Relaxed structures: Ag3CuI4

One point defect at a time was put into Ag3CuI4: Cu vacancy; H interstitial; O interstitial. The perfect cell has 32 atoms. Its lattice was held, and the atoms relaxed.

A neutral Cu vacancy in Ag3CuI4 (P-43m), 32-atom cell, relaxed in PBE:
{"group": "I-43m", "cell": {"a": 12.976}, "sites": [["Ag", "24g", 0.0048, 0.2493, 0.7507], ["Cu", "6b", 0, 0, 0.5], ["I", "8c", 0.1207, 0.1207, 0.8793], ["I", "24g", 0.1172, 0.1172, 0.3813]]}

A neutral H interstitial in Ag3CuI4 (P-43m), 32-atom cell, spin-polarized, relaxed in PBE:
33
Lattice="6.4878 6.4878 6.4878 -6.4878 6.4878 -6.4878 -6.4878 -6.4878 6.4878" pbc="T T T"
I -4.769 4.874 -4.769
Cu -9.56 3.171 -3.075
I -4.666 1.968 -1.83
I -4.702 8.222 -1.769
I -1.705 4.868 -1.623
Ag -9.7 0.022 -0.003
Ag -6.412 3.311 -0.003
Ag -0.071 3.241 0.09
Ag -3.185 6.664 0.112
Ag -0.078 9.771 0.112
I -1.877 1.598 1.577
I -8.081 1.692 1.666
I -4.775 4.868 1.719
I -1.585 8.171 1.879
I -4.671 -1.718 2.078
Cu -9.556 -3.064 3.12
Cu -3.326 3.167 3.12
Ag -0.051 0.111 3.21
Cu -9.61 3.22 3.181
Ag -6.473 0.083 3.389
Ag 0.731 5.856 4.053
I -8.124 4.8 4.719
I -1.87 4.765 4.658
I -4.777 -4.733 4.861
I -1.656 -1.612 4.861
I -4.77 1.803 4.864
H 1.422 5.164 5.598
Ag 0.349 3.736 6.271
Ag 2.85 6.237 6.271
Ag -3.143 0.169 6.578
I -1.499 1.975 8.064
I -4.669 -1.72 8.152
Ag -0.013 0.149 9.698

A neutral O interstitial in Ag3CuI4 (P-43m), 32-atom cell, relaxed in PBE:
33
Lattice="6.4878 6.4878 6.4878 -6.4878 6.4878 -6.4878 -6.4878 -6.4878 6.4878" pbc="T T T"
Cu -3.265 3.26 -3.215
Ag -6.464 6.456 -3.233
I -8.178 4.72 -1.737
I -4.731 8.184 -1.749
Ag -6.527 3.102 -0.054
Ag -3.112 6.532 -0.076
I -5.189 5.193 1.351
I -8.145 1.624 1.738
I -1.67 1.669 1.718
I -1.633 8.133 1.736
I 1.723 11.243 1.723
O -4.414 4.486 3.018
Cu -9.656 3.197 3.225
Cu -3.192 9.649 3.233
Ag -6.42 -0.068 3.293
Cu -3.101 3.132 3.275
Ag 0.067 6.418 3.29
I -8.149 -1.782 4.799
I -4.7 1.587 4.822
I -8.141 4.686 4.799
I -1.569 4.7 4.842
I -4.692 8.134 4.798
I 1.778 8.147 4.801
Ag -6.408 -3.312 6.498
Ag -3.197 -0.095 6.525
Ag -6.383 3.143 6.482
Ag 0.104 3.184 6.547
Ag -3.157 6.374 6.48
Ag 3.308 6.407 6.499
I -4.72 -1.781 8.225
I -1.77 1.762 8.188
I 1.787 4.718 8.235
Ag -0.21 0.202 9.949
